Relaxed surfaces of La5Si3O13 (P63/m)

Miller indices refer to the conventional cell with roughly a = 9.8 Å, c = 7.3 Å. A slab's termination, or an adsorbate's site, needn't be the most stable one. Unless it was free, the lattice is the bulk crystal's, which may come from another functional.

A (10-10) slab (20 La, 52 O and 12 Si atoms), relaxed in r2SCAN:
84
Lattice="7.2153 0 0 0 9.7874 0 0 0 32.5923" pbc="T T F"
Si 5.412 6.18 7.875
La 1.804 7.497 8.051
O 1.804 9.534 8.237
O 4.1 7.056 8.7
O 6.723 7.056 8.7
O 5.412 4.829 8.91
O 1.804 3.936 9.37
La 1.804 1.452 9.773
La 5.412 8.558 10.038
O 4.039 2.19 10.176
O 6.784 2.19 10.176
La 0.009 4.814 10.404
La 3.599 4.814 10.404
O 1.804 6.728 10.577
Si 5.412 2.195 11.026
O 0.444 9.031 10.983
O 3.164 9.031 10.983
O 5.412 6.612 11.346
Si 1.804 8.178 11.311
O 5.412 3.634 11.84
O 5.412 0.926 12.077
O 1.804 4.187 12.309
O 1.804 1.436 12.364
Si 5.412 6.6 12.965
O 1.804 8.119 12.956
Si 1.804 2.843 13.198
La 0.009 0.058 13.462
La 3.598 0.058 13.462
O 5.412 8.138 13.528
O 4.134 5.787 13.566
O 6.689 5.787 13.566
O 0.495 2.775 14.193
O 3.112 2.775 14.193
La 1.804 6 14.222
La 5.412 3.693 14.306
O 5.412 0.904 14.945
O 1.804 0.35 15.241
O 0.485 7.88 15.54
O 3.122 7.88 15.54
Si 1.804 8.705 16.033
La 5.412 7.175 16.164
O 1.804 4.922 16.275
O 5.412 4.868 16.316
La 1.804 2.614 16.427
Si 5.412 1.084 16.558
O 4.093 1.909 17.051
O 6.73 1.909 17.051
O 5.412 9.439 17.351
O 1.804 8.885 17.647
La 1.804 6.096 18.285
La 5.412 3.789 18.37
O 4.103 7.014 18.398
O 6.72 7.014 18.398
O 0.526 4.002 19.025
O 3.081 4.002 19.025
O 1.804 1.65 19.064
La 3.617 9.731 19.13
La 7.206 9.731 19.13
Si 5.412 6.946 19.393
O 5.412 1.67 19.635
Si 1.804 3.189 19.626
O 5.412 8.353 20.228
O 5.412 5.602 20.283
O 1.804 8.863 20.514
O 1.804 6.155 20.752
O 1.804 3.178 21.245
Si 5.412 1.611 21.28
O 4.052 0.758 21.609
O 6.771 0.758 21.609
Si 1.804 7.594 21.565
O 5.412 3.061 22.015
La 3.616 4.975 22.188
La 7.207 4.975 22.188
O 0.432 7.599 22.415
O 3.176 7.599 22.415
La 1.804 1.232 22.553
La 5.412 8.337 22.819
O 5.412 5.853 23.221
O 1.804 4.96 23.682
O 0.492 2.733 23.891
O 3.115 2.733 23.891
O 5.412 0.255 24.356
La 5.412 2.291 24.54
Si 1.804 3.609 24.716

A (11-20) slab (30 La, 78 O and 18 Si atoms), relaxed in r2SCAN:
126
Lattice="7.2153 0 0 0 16.9523 0 0 0 30.3212" pbc="T T F"
La 3.62 2.525 8.062
O 4.945 0.853 8.248
La 3.436 14.007 8.245
O 5.34 8.334 8.389
O 2.178 4.361 8.766
Si 1.756 16.557 8.844
La 5.59 10.464 8.905
O 0.871 10.598 8.885
O 3.387 11.589 8.907
O 1.971 1.26 8.999
O 5.369 3.988 9.144
La 5.45 6.431 9.363
Si 1.89 11.667 9.564
O 1.599 13.267 9.584
O 5.289 14.178 9.621
O 3.061 15.873 9.808
O 0.611 6.396 9.905
Si 1.909 5.363 9.959
O 0.567 16.369 10.061
La 5.434 16.858 10.14
O 3.169 6.414 10.226
La 1.793 8.6 10.292
O 4.01 2.313 10.646
Si 5.366 3.223 10.576
O 6.542 2.168 10.943
O 6.776 9.24 11.013
O 4.066 9.278 11.011
O 1.888 11.121 11.142
O 5.538 11.842 11.065
Si 5.399 13.482 11.061
La 1.677 1.927 11.305
O 1.745 4.586 11.419
La 1.721 14.905 11.555
O 5.38 4.353 11.785
Si 5.413 8.768 11.767
O 5.436 7.151 11.943
O 4.054 13.787 11.968
O 6.673 13.996 11.956
O 1.756 7.45 12.478
O 1.805 0.04 12.73
La 0.028 11.287 12.749
La 3.643 11.31 12.738
O 5.329 16.898 12.736
La 0.005 5.629 12.805
La 3.57 5.661 12.762
O 5.43 9.575 13.187
O 0.455 3.025 13.542
O 3.127 3.016 13.526
La 5.397 1.998 13.612
O 1.79 12.771 13.562
O 1.802 9.828 13.75
Si 1.786 8.214 13.927
La 5.389 14.961 13.885
O 5.445 12.412 14.098
Si 1.799 3.445 14.367
O 1.795 5.083 14.442
O 5.403 5.697 14.473
O 0.479 7.69 14.749
O 3.105 7.685 14.73
Si 1.805 13.811 14.805
O 0.491 14.778 14.796
O 3.109 14.789 14.774
La 1.8 0.1 14.95
La 5.408 8.371 15.375
O 4.1 10.645 15.53
O 6.718 10.636 15.549
Si 5.413 11.612 15.521
O 4.087 0.78 15.575
O 6.713 0.786 15.595
O 1.795 2.773 15.852
O 5.402 3.387 15.883
Si 5.407 5.025 15.958
O 1.839 13.011 16.227
Si 5.394 0.256 16.398
La 1.782 10.463 16.441
O 5.409 15.595 16.575
La 1.79 6.473 16.714
O 4.063 5.446 16.783
O 6.735 5.454 16.799
O 5.398 12.652 16.764
O 1.824 15.848 17.139
La 3.613 2.842 17.521
La 7.177 2.81 17.563
O 5.415 8.431 17.595
O 1.722 8.525 17.589
La 0.036 14.113 17.587
La 3.637 14.135 17.578
O 5.364 1.021 17.847
O 1.828 1.319 18.382
O 3.066 11.427 18.369
O 0.447 11.636 18.357
O 1.773 4.119 18.539
Si 1.806 16.655 18.558
La 5.328 10.518 18.771
O 5.353 3.885 18.906
La 5.285 6.544 19.021
O 5.496 14.301 19.184
Si 1.791 11.941 19.264
O 1.931 13.581 19.261
O 0.459 16.145 19.313
O 3.169 16.184 19.313
O 2.935 6.302 19.382
Si 1.758 5.247 19.75
O 0.402 6.158 19.68
La 5.401 16.823 20.033
O 6.777 2.056 20.099
La 1.826 8.565 20.187
O 4.176 9.053 20.264
O 4.219 2.074 20.42
Si 5.517 3.107 20.366
O 6.669 9.549 20.517
O 1.681 11.244 20.704
O 5.207 12.156 20.742
Si 5.498 13.756 20.762
La 1.842 2.039 20.963
O 1.762 4.482 21.181
O 5.579 7.21 21.327
O 6.995 13.834 21.418
O 4.479 14.825 21.441
La 1.982 14.959 21.421
Si 5.364 8.865 21.481
O 5.786 4.109 21.559
O 1.73 0.136 21.937
O 1.337 7.617 22.078
La 7.043 11.416 22.081
La 0.013 5.944 22.264

A (0001) slab (20 La, 52 O and 12 Si atoms), relaxed in r2SCAN with the first 34 atoms held:
84
Lattice="9.7874 0 0 -4.8937 8.4762 0 0 0 30.1935" pbc="T T F"
O 0 0 13.293
La 7.462 0.1 13.293
O 3.886 1.343 13.293
La 1.25 1.964 13.293
O 6.681 2.694 13.293
Si -1.64 3.391 13.293
O 4.114 4.439 13.293
O 1.399 4.491 13.293
O -1.704 5.019 13.293
Si 2.777 5.36 13.293
La 5.97 6.412 13.293
O 0.305 7.442 13.293
Si -1.137 8.201 13.293
O -0.773 2.916 14.597
O 2.755 6.348 14.597
O -1.982 7.688 14.597
La 4.894 2.825 15.035
La 0 5.651 15.158
O 6.875 0.788 15.596
O 2.139 2.128 15.596
O 5.667 5.56 15.596
O 0 0 16.901
Si 6.031 0.275 16.901
O 4.589 1.034 16.901
La -1.076 2.064 16.901
Si 2.116 3.116 16.901
O 6.598 3.457 16.901
O 0.78 4.037 16.901
O 3.495 3.985 16.901
Si 6.534 5.085 16.901
O -1.787 5.782 16.901
La 3.644 6.512 16.901
O 1.008 7.133 16.901
La -2.568 8.376 16.901
La 4.894 2.825 8.147
O 6.755 1.048 8.473
O 2.424 2.102 8.473
O 5.502 5.326 8.473
O 0 0 9.666
Si 6.079 0.248 9.72
La -1.114 2.042 9.739
Si 2.069 3.088 9.72
O 0.645 3.858 9.692
Si 6.533 5.14 9.72
O -1.875 5.989 9.692
La 3.682 6.49 9.739
O 1.23 7.106 9.692
La -2.568 8.42 9.739
O 4.568 0.844 9.853
O 6.772 3.533 9.853
O 3.341 4.098 9.853
O 6.924 0.783 11.037
O 2.11 2.088 11.037
O 5.647 5.605 11.037
La 0 5.651 11.223
La 4.894 2.825 11.525
O -0.778 2.891 11.999
O 2.779 6.357 11.999
O -2.001 7.705 11.999
O 6.895 0.771 18.194
O 2.114 2.119 18.194
O 5.672 5.586 18.194
La 0 5.651 18.668
La 4.894 2.825 18.97
O -0.754 2.871 19.157
O 2.784 6.388 19.157
O -2.031 7.693 19.157
O 1.553 4.378 20.34
O -1.879 4.943 20.34
O 0.326 7.632 20.34
O 0 0 20.53
La 7.462 0.056 20.454
O 3.663 1.37 20.502
La 1.211 1.986 20.454
O 6.769 2.488 20.502
Si -1.639 3.336 20.473
O 4.249 4.618 20.502
Si 2.824 5.389 20.473
La 6.008 6.434 20.454
Si -1.185 8.228 20.473
O -0.608 3.151 21.72
O 2.469 6.374 21.72
O -1.861 7.428 21.72
La 0 5.651 22.046

A (10-11) slab (20 La, 52 O and 12 Si atoms), relaxed in r2SCAN with the first 38 atoms held:
84
Lattice="9.7874 0 0 4.8937 11.1313 0 0 0 27.5812" pbc="T T F"
Si 7.671 1.135 11.69
O 4.589 6.634 11.747
O 3.19 0.875 11.911
O 7.649 2.733 12.042
O 11.926 8.312 12.031
La 4.894 9.207 12.006
Si 6.031 6.055 12.239
O 9.008 0.434 12.287
O 6.293 0.473 12.253
O 9.014 9.56 12.281
O 9.787 5.846 12.417
La 12.113 5.77 12.482
La 4.894 2.565 12.922
O 6.875 7.292 12.899
Si 8.147 10.767 12.966
O 10.561 2.78 13.314
O 5.901 4.823 13.288
O 6.681 10.236 13.418
La 8.538 4.351 13.69
La 11.037 9.68 13.891
O 3.106 3.795 14.163
O 4.12 0.119 14.267
O 13.673 9.208 14.293
Si 1.64 3.264 14.615
La 9.787 0.334 14.66
O 12.7 6.739 14.682
La 7.462 8.261 15.099
O 9.787 8.185 15.164
O 8.389 2.427 15.328
O 5.673 2.466 15.294
O 10.561 4.471 15.3
Si 3.757 7.976 15.342
O 7.032 0.167 15.539
La 4.894 4.824 15.575
O 7.649 5.719 15.55
O 1.704 2.024 15.671
O 5.199 7.397 15.834
Si 7.01 1.765 15.892
O 5.588 9.471 8.003
La 8.932 0.1 8.539
O 4.612 4.533 9.009
La 4.687 6.804 9.222
O 8.126 9.858 9.175
O 3.111 2.137 9.293
O 9.407 2.326 9.324
Si 6.558 9.635 9.277
La 7.379 3.503 9.613
Si 3.995 3.34 9.902
O 10.553 8.907 9.875
O 13.296 9.086 9.915
La 4.861 0.089 10.016
O 12.207 6.73 9.997
O 7.408 0.849 10.099
O 5.827 10.844 10.173
O 6.369 8.297 10.253
Si 11.936 8.292 10.392
O 5.323 2.592 10.548
La 1.291 2.045 10.862
O 6.914 5.54 10.966
La 8.675 7.505 10.955
O 3.165 3.836 11.255
O 6.623 10.195 16.327
La 10.901 6.527 16.626
O 12.661 8.491 16.616
La 3.603 0.855 16.719
O 9.358 0.308 17.033
Si 7.639 5.738 17.19
O 3.418 5.734 17.329
O 3.961 3.187 17.409
O 7.274 2.05 17.482
La 9.821 2.811 17.565
O 7.368 7.3 17.585
O 6.279 4.945 17.666
O 9.023 5.125 17.706
Si 5.793 10.691 17.679
La 12.195 10.529 17.968
O 5.274 0.575 18.257
O 1.782 0.763 18.288
Si 3.23 4.396 18.304
O 11.449 4.171 18.408
La 5.101 7.227 18.359
O 5.175 9.498 18.573
La 5.75 2.8 19.043
O 4.2 4.561 19.578

A (10-12) slab (40 La, 104 O and 24 Si atoms), relaxed in r2SCAN with the first 86 atoms held:
168
Lattice="9.7874 0 0 0 18.424 0 0 0 30.7004" pbc="T T F"
O 0 3.532 12.031
O 4.894 12.744 12.031
La 2.326 3.44 12.07
Si 8.65 12.491 12.138
O 4.12 15.938 12.089
O 2.139 6.001 12.397
O 0.305 11.793 12.436
La 0 16.026 12.527
O 5.901 2.296 12.557
La 4.894 6.862 12.64
La 8.538 1.725 12.8
La 5.97 10.845 12.839
O 6.875 4.768 12.922
O 9.014 7.118 13.008
O 3.106 1.054 13.086
Si 2.777 9.877 13.251
O 7.032 15.604 13.317
Si 1.64 0.412 13.359
O 8.083 9.563 13.384
O 7.806 12.53 13.539
O 4.114 9.03 13.612
O 1.399 9.077 13.592
O 1.982 14.372 13.842
O 8.389 17.824 13.789
O 5.673 17.872 13.769
Si 8.147 8.065 14.022
O 1.704 17.338 13.996
O 2.755 11.297 14.064
Si 7.01 17.024 14.13
O 6.681 7.424 14.295
O 0.773 1.36 14.373
O 2.912 3.709 14.459
La 3.818 16.056 14.542
La 1.25 6.752 14.581
La 4.894 1.615 14.74
O 3.886 6.181 14.824
La 0 10.875 14.853
O 9.482 15.108 14.945
O 7.649 2.476 14.984
Si 1.137 14.41 15.243
La 7.462 5.037 15.311
O 5.667 10.963 15.292
O 0 4.945 15.35
O 9.014 8.139 15.408
La 7.219 14.065 15.389
O 4.894 14.157 15.35
Si 3.757 4.692 15.458
O 7.032 16.626 15.717
O 5.199 3.994 15.755
La 4.894 8.227 15.847
O 1.008 12.921 15.876
La 0 17.487 15.96
La 3.644 12.35 16.119
La 1.076 3.046 16.159
O 1.982 15.393 16.241
O 4.12 17.742 16.328
O 8 11.679 16.405
Si 7.671 2.078 16.571
O 2.139 7.805 16.636
O 3.19 1.764 16.704
Si 6.534 11.037 16.678
O 9.008 1.23 16.931
O 6.293 1.278 16.911
O 2.912 4.73 16.859
O 3.495 10.025 17.109
O 0.78 10.073 17.089
O 6.875 6.573 17.161
Si 3.253 0.266 17.342
O 6.598 9.539 17.316
O 7.649 3.498 17.383
Si 2.116 9.225 17.449
O 1.787 18.048 17.615
O 5.667 11.985 17.692
O 7.806 14.334 17.779
La 8.712 8.257 17.861
La 6.143 17.377 17.901
La 0 12.24 18.06
O 8.78 16.806 18.144
La 4.894 3.076 18.173
O 4.589 7.309 18.265
O 2.755 13.101 18.303
O 0.773 3.164 18.612
Si 6.031 6.611 18.562
La 2.568 15.662 18.63
O 0 6.358 18.67
O 4.894 15.57 18.67
O 3.058 0.76 7.976
O 4.323 3.301 8.337
La 4.943 17.234 8.412
O 7.431 18.071 8.473
La 7.408 2.146 8.77
O 5.508 8.116 8.836
Si 3.839 1.862 8.871
O 5.247 1.069 9.248
O 9.481 1.905 9.159
La 4.649 5.351 9.23
La 1.138 0.33 9.51
La 3.765 9.448 9.595
O 4.279 15.065 9.664
O 2.335 5.069 10.006
O 8.028 8.391 10.046
Si 7.725 17.65 10.019
Si 6.478 8.042 10.134
O 3.053 17.301 10.133
O 3.033 1.908 10.318
O 6.465 16.658 10.381
O 9.167 17.019 10.369
O 0.726 7.232 10.543
O 6.938 3.685 10.562
O 3.473 7.315 10.629
O 6.378 6.49 10.714
Si 3.246 15.785 10.702
Si 2.093 6.446 10.828
O 7.429 0.552 10.968
La 8.687 5.503 11.128
O 1.872 15.023 11.075
La 9.601 9.434 11.212
O 7.811 11.45 11.222
O 5.691 8.911 11.31
La 6.165 14.484 11.265
La 4.91 0.13 11.439
O 4.606 4.489 11.628
O 8.724 14.025 11.616
O 2.834 10.26 11.669
Si 6.048 3.785 11.915
La 2.548 12.814 11.919
O 0.78 0.364 11.993
O 4.115 0.307 18.707
La 2.339 6.28 18.8
Si 8.643 15.316 18.779
O 2.041 8.831 19.025
O 0.296 14.601 19.046
O 5.96 5.077 19.086
La 9.773 0.548 19.262
La 8.518 4.613 19.436
O 9.027 10.148 19.43
O 6.878 7.646 19.481
La 5.084 9.699 19.517
O 3.03 4.055 19.625
La 6.005 13.617 19.575
O 7.258 0.121 19.733
Si 2.822 12.684 19.88
Si 1.654 3.3 19.997
O 8.317 12.581 19.975
O 1.468 11.786 20.117
O 4.221 11.952 20.163
O 7.788 15.401 20.154
O 5.51 2.073 20.329
O 8.209 2.444 20.323
O 1.851 17.188 20.38
O 1.844 1.779 20.556
Si 8.236 11.041 20.591
Si 6.953 1.447 20.681
O 6.691 10.672 20.692
O 2.552 14.065 20.687
O 0.617 4.005 21.043
La 1.166 9.619 21.075
La 3.762 0.336 21.19
La 0.227 13.775 21.453
O 5.214 17.179 21.521
O 9.442 18.048 21.464
Si 1.058 17.243 21.833
O 9.224 10.996 21.877
La 7.283 16.958 21.936
O 7.24 1.025 22.228
La 9.737 1.883 22.286
O 0.56 15.809 22.369
O 1.859 18.33 22.727

A (10-11) slab (20 La, 52 O and 12 Si atoms), relaxed in r2SCAN with the first 38 atoms held:
84
Lattice="9.7874 0 0 4.8937 11.1313 0 0 0 27.5812" pbc="T T F"
Si 7.671 1.135 11.69
O 4.589 6.634 11.747
O 3.19 0.875 11.911
O 7.649 2.733 12.042
O 11.926 8.312 12.031
La 4.894 9.207 12.006
Si 6.031 6.055 12.239
O 9.008 0.434 12.287
O 6.293 0.473 12.253
O 9.014 9.56 12.281
O 9.787 5.846 12.417
La 12.113 5.77 12.482
La 4.894 2.565 12.922
O 6.875 7.292 12.899
Si 8.147 10.767 12.966
O 10.561 2.78 13.314
O 5.901 4.823 13.288
O 6.681 10.236 13.418
La 8.538 4.351 13.69
La 11.037 9.68 13.891
O 3.106 3.795 14.163
O 4.12 0.119 14.267
O 13.673 9.208 14.293
Si 1.64 3.264 14.615
La 9.787 0.334 14.66
O 12.7 6.739 14.682
La 7.462 8.261 15.099
O 9.787 8.185 15.164
O 8.389 2.427 15.328
O 5.673 2.466 15.294
O 10.561 4.471 15.3
Si 3.757 7.976 15.342
O 7.032 0.167 15.539
La 4.894 4.824 15.575
O 7.649 5.719 15.55
O 1.704 2.024 15.671
O 5.199 7.397 15.834
Si 7.01 1.765 15.892
O 5.915 8.924 8.083
La 11.226 4.754 8.66
O 4.058 4.831 9.027
La 5.191 7.015 9.079
O 8.091 10.301 9.097
O 2.625 2.677 9.263
Si 6.618 9.694 9.305
La 7.453 3.512 9.693
O 9.694 3.463 9.672
O 10.643 9.024 9.846
Si 3.859 3.501 9.939
O 13.383 8.52 9.884
La 4.987 0.036 10.057
O 7.58 1.112 10.074
O 5.192 2.585 10.148
O 11.488 6.595 10.12
O 5.725 10.748 10.195
Si 11.895 8.171 10.387
O 6.674 8.414 10.419
La 1.1 1.81 10.9
O 6.891 5.544 10.932
La 8.803 7.451 11.059
O 3.395 3.826 11.48
O 6.392 10.204 16.101
La 10.772 6.58 16.522
O 12.684 8.487 16.649
La 3.793 1.09 16.681
O 3.114 5.618 17.162
Si 7.68 5.86 17.195
O 9.49 0.315 17.434
O 4.063 3.284 17.386
O 7.101 1.788 17.507
La 9.695 2.863 17.524
O 8.087 7.436 17.461
Si 5.928 10.53 17.643
O 8.931 5.007 17.735
O 6.192 5.51 17.697
La 12.122 10.519 17.889
O 9.881 10.568 17.909
O 2.269 0.222 18.318
Si 3.169 4.337 18.276
O 1.696 3.73 18.484
La 4.596 7.017 18.502
O 5.729 9.2 18.555
La 8.349 9.278 18.922
O 3.873 5.107 19.498

A (10-12) slab (40 La, 104 O and 24 Si atoms, net moment 0.3 μB), relaxed in r2SCAN with the first 78 atoms held:
168
Lattice="9.7874 0 0 0 18.424 0 0 0 30.2824" pbc="T T F"
O 1.704 17.338 12.128
Si 8.147 8.065 12.154
O 2.755 11.297 12.195
Si 7.01 17.024 12.261
O 6.681 7.424 12.427
O 0.773 1.36 12.504
O 2.912 3.709 12.59
La 1.25 6.752 12.712
La 3.818 16.056 12.673
La 4.894 1.615 12.872
O 3.886 6.181 12.955
La 0 10.875 12.985
O 7.649 2.476 13.115
O 9.482 15.108 13.077
La 7.462 5.037 13.442
O 5.667 10.963 13.424
Si 1.137 14.41 13.374
O 0 4.945 13.481
O 9.014 8.139 13.539
La 7.219 14.065 13.521
O 4.894 14.157 13.481
Si 3.757 4.692 13.589
O 7.032 16.626 13.848
O 5.199 3.994 13.886
La 4.894 8.227 13.978
O 1.008 12.921 14.008
La 0 17.487 14.091
La 1.076 3.046 14.29
La 3.644 12.35 14.251
O 1.982 15.393 14.373
O 8 11.679 14.536
O 4.12 17.742 14.459
Si 7.671 2.078 14.702
O 3.19 1.764 14.835
O 2.139 7.805 14.768
Si 6.534 11.037 14.809
O 6.293 1.278 15.042
O 2.912 4.73 14.99
O 9.008 1.23 15.062
O 3.495 10.025 15.24
O 0.78 10.073 15.22
O 6.875 6.573 15.292
O 6.598 9.539 15.447
Si 3.253 0.266 15.473
O 7.649 3.498 15.515
Si 2.116 9.225 15.581
O 1.787 18.048 15.746
O 5.667 11.985 15.823
O 7.806 14.334 15.91
La 8.712 8.257 15.993
La 6.143 17.377 16.032
La 0 12.24 16.191
La 4.894 3.076 16.304
O 8.78 16.806 16.275
O 4.589 7.309 16.396
O 2.755 13.101 16.434
O 0.773 3.164 16.743
Si 6.031 6.611 16.693
La 2.326 6.266 16.84
O 0 6.358 16.801
O 4.894 15.57 16.801
La 2.568 15.662 16.762
O 4.12 0.34 16.859
Si 8.65 15.317 16.909
O 2.139 8.826 17.168
O 0.305 14.619 17.206
La 0 0.428 17.298
O 5.901 5.122 17.327
La 4.894 9.688 17.411
La 8.538 4.551 17.57
La 5.97 13.671 17.609
O 6.875 7.594 17.692
O 9.014 9.943 17.779
O 3.106 3.879 17.856
Si 2.777 12.703 18.021
O 7.032 0.006 18.087
Si 1.64 3.238 18.129
O 8.083 12.389 18.155
O 3.552 17.141 8.142
O 1.456 5.025 8.519
O 3.971 14.374 8.451
O 3.489 7.005 8.64
O 0.775 7.51 8.816
Si 3.289 15.776 8.939
Si 2.027 6.479 9.018
O 7.316 3.567 9.071
O 7.844 11.462 9.429
O 1.772 15.369 9.364
La 4.821 0.031 9.463
La 8.935 5.257 9.467
La 6.104 14.502 9.535
La 0.067 9.488 9.602
O 4.651 4.362 9.744
O 2.559 10.377 9.779
O 8.638 14.046 9.784
La 2.404 3.463 10.109
Si 6.101 3.728 10.132
La 2.664 12.902 10.137
O 0.67 0.28 10.155
Si 8.669 12.532 10.342
O 4.211 16.057 10.332
La 9.705 16.194 10.419
O 0.089 3.516 10.488
La 4.75 6.66 10.485
O 4.999 12.689 10.468
O 0.364 11.879 10.59
O 2.241 6.115 10.656
La 8.536 1.665 10.831
O 5.879 2.239 10.802
La 6.09 10.791 10.955
O 3.128 0.991 11.212
O 6.714 4.873 11.165
O 9.016 7.051 11.208
Si 2.747 9.909 11.32
Si 1.618 0.403 11.469
O 8.201 9.575 11.542
O 6.922 15.571 11.528
O 4.065 8.986 11.661
O 1.341 9.135 11.724
O 7.936 12.446 11.83
O 5.706 17.953 11.942
O 8.437 17.774 12.011
O 2.089 14.276 12.054
O 7.704 15.448 18.232
O 4.082 11.775 18.345
O 1.351 11.95 18.272
O 1.852 17.279 18.454
O 8.446 2.169 18.562
O 5.721 2.317 18.627
O 1.587 1.728 18.742
Si 8.17 10.9 18.814
O 2.862 14.152 18.761
Si 7.04 1.393 18.964
O 0.772 4.253 19.074
O 3.077 6.434 19.12
O 6.66 10.313 19.075
La 3.698 0.514 19.325
La 1.249 9.638 19.448
O 3.907 9.072 19.487
O 7.547 5.199 19.627
O 9.427 17.849 19.698
La 5.036 4.647 19.796
O 9.704 7.784 19.79
O 4.79 17.036 19.813
La 0.076 13.539 19.851
Si 1.12 17.193 19.942
O 5.579 13.669 19.952
O 9.117 11.022 20.127
La 7.127 16.828 20.145
Si 3.687 7.58 20.153
La 7.393 7.831 20.163
O 7.227 0.922 20.505
O 5.14 6.951 20.54
O 1.148 15.678 20.5
La 9.724 1.818 20.681
La 3.686 15.234 20.745
La 0.859 6.041 20.816
La 4.966 11.282 20.813
O 8.017 14.357 20.921
O 1.952 18.257 20.855
O 2.472 7.738 21.215
Si 7.762 4.829 21.265
Si 6.5 13.951 21.345
O 9.013 3.797 21.465
O 6.299 4.303 21.641
O 8.334 6.282 21.763
O 5.817 15.353 21.833
O 6.236 12.585 22.141
